Relaxed structures: Cmce KO(010) on I4/mmm Ca4Sb2O(001)

1 cell of KO(010) on 2 of Ca4Sb2O(001), with [100] along [1-10]; the film is strained by +3.0% and −0.7% in the plane and −1.2% along its normal. The learned potential PET-MAD placed the film on the substrate, for up to three pairs of terminations. DFT then relaxed up to 6 Å on each side of the interface, with the rest of the substrate held and the rest of the film rigid, and the same atoms of each slab alone.

The interface (24 Ca, 24 K, 30 O and 12 Sb atoms), relaxed in r2SCAN+rVV10:
90
Lattice="4.679 4.679 0 -4.679 4.679 0 0 0 56" pbc="T T F"
Ca 0 0 6.91
Ca 0 4.679 6.91
Sb 2.336 2.341 7.146
Sb 2.336 7.02 7.146
Ca 0.001 2.338 9.436
Ca -2.341 4.676 9.435
O 0 4.677 9.379
Ca 2.338 4.676 9.435
Ca 0.001 7.017 9.436
O 0 9.356 9.379
Sb -2.339 2.34 11.703
Sb 2.339 2.339 11.703
Ca 0 0 12.125
Ca 0 4.679 12.125
Ca -2.339 2.34 14.879
Ca 2.339 2.339 14.879
Sb 0 0 15.301
Sb 0 4.679 15.301
O -2.339 2.34 17.565
Ca 0 2.339 17.565
O 2.339 2.339 17.565
Ca -2.339 4.679 17.565
Ca 2.339 4.679 17.565
Ca 0 7.019 17.565
Sb 0 0 19.829
Sb 0 4.679 19.829
Ca -2.339 2.34 20.251
Ca 2.339 2.339 20.251
Ca 0 0 23.005
Ca 0 4.679 23.005
Sb -2.339 2.34 23.427
Sb 2.339 2.339 23.427
Ca 0.001 2.34 25.631
Ca 2.34 4.679 25.631
O -0.014 0.016 25.662
Ca -2.338 4.679 25.71
O 0.016 4.664 25.66
Ca 0.001 7.019 25.71
Sb -2.374 2.377 27.947
Sb -2.301 6.983 27.945
Ca -0.191 0.195 28.355
Ca 0.196 4.484 28.357
K -2.336 4.687 30.495
K 0.003 7.02 30.493
O -0.188 0.194 30.598
O 0.195 4.488 30.599
O -4.399 4.404 31.931
O -0.273 4.956 31.932
K 0.005 2.341 32.084
K 2.344 4.684 32.079
K -2.335 4.677 33.607
K 0.003 7.019 33.595
O -2.036 2.042 33.948
O 2.043 2.633 33.946
O -2.019 6.723 35.189
O 2.026 7.311 35.19
K 2.343 4.677 35.65
K 0.005 2.337 35.656
K -2.334 4.676 36.895
K 0.003 7.016 36.9
O 0.322 4.385 37.362
O 4.363 4.969 37.361
O -4.358 4.384 38.604
O -0.314 4.971 38.605
K 0.004 2.337 39.064
K 2.344 4.676 39.07
K -2.336 4.677 40.314
K 0.005 7.016 40.309
O -2.017 2.045 40.776
O 2.024 2.63 40.776
O -2.019 6.723 42.018
O 2.026 7.311 42.019
K 0.005 2.337 42.484
K 2.343 4.677 42.479
K -2.334 4.676 43.724
K 0.003 7.016 43.729
O 0.322 4.385 44.191
O 4.363 4.969 44.19
O -4.37 4.373 45.429
O -0.305 4.984 45.428
K 0.005 2.339 45.793
K 2.342 4.681 45.805
K -2.33 4.681 47.225
K 0.006 7.025 47.226
O -1.96 1.961 47.518
O 1.959 2.712 47.516
O -2.531 2.547 48.798
O -2.133 6.825 48.797
K 0.007 2.314 49.121
K 2.322 4.684 49.117

The strained slab of Cmce KO(010) alone (24 K and 24 O atoms), relaxed in r2SCAN+rVV10:
48
Lattice="4.679 4.679 0 -4.679 4.679 0 0 0 32" pbc="T T F"
K -2.328 3.882 6.609
K -0.792 7.026 6.608
O -0.075 0.164 6.827
O 0.166 4.601 6.829
O -0.512 4.924 8.135
O 0.251 8.845 8.134
K 0.11 2.284 8.4
K 2.289 4.783 8.399
K -2.389 4.666 9.837
K -0.005 6.963 9.826
O 2.03 2.637 10.204
O 2.648 6.705 10.204
O -2.019 6.721 11.439
O 2.026 7.308 11.44
K 0.005 2.334 11.905
K 2.344 4.674 11.899
K -2.334 4.673 13.144
K 0.003 7.013 13.149
O 0.322 4.382 13.611
O 4.363 4.966 13.611
O -4.358 4.381 14.853
O -0.314 4.968 14.854
K 0.004 2.334 15.313
K 2.344 4.674 15.319
K -2.336 4.674 16.564
K 0.005 7.013 16.559
O -2.017 2.042 17.026
O 2.024 2.627 17.025
O -2.019 6.721 18.267
O 2.026 7.308 18.268
K 0.005 2.334 18.733
K 2.344 4.674 18.728
K -2.334 4.673 19.973
K 0.003 7.013 19.978
O 0.322 4.382 20.44
O 4.363 4.966 20.439
O -4.37 4.371 21.679
O -0.305 4.981 21.677
K 0.005 2.336 22.042
K 2.342 4.678 22.054
K -2.33 4.679 23.474
K 0.006 7.022 23.475
O 1.959 2.71 23.766
O 2.719 6.637 23.767
O -2.531 2.544 25.048
O -2.133 6.823 25.047
K 0.007 2.312 25.37
K 2.322 4.681 25.366
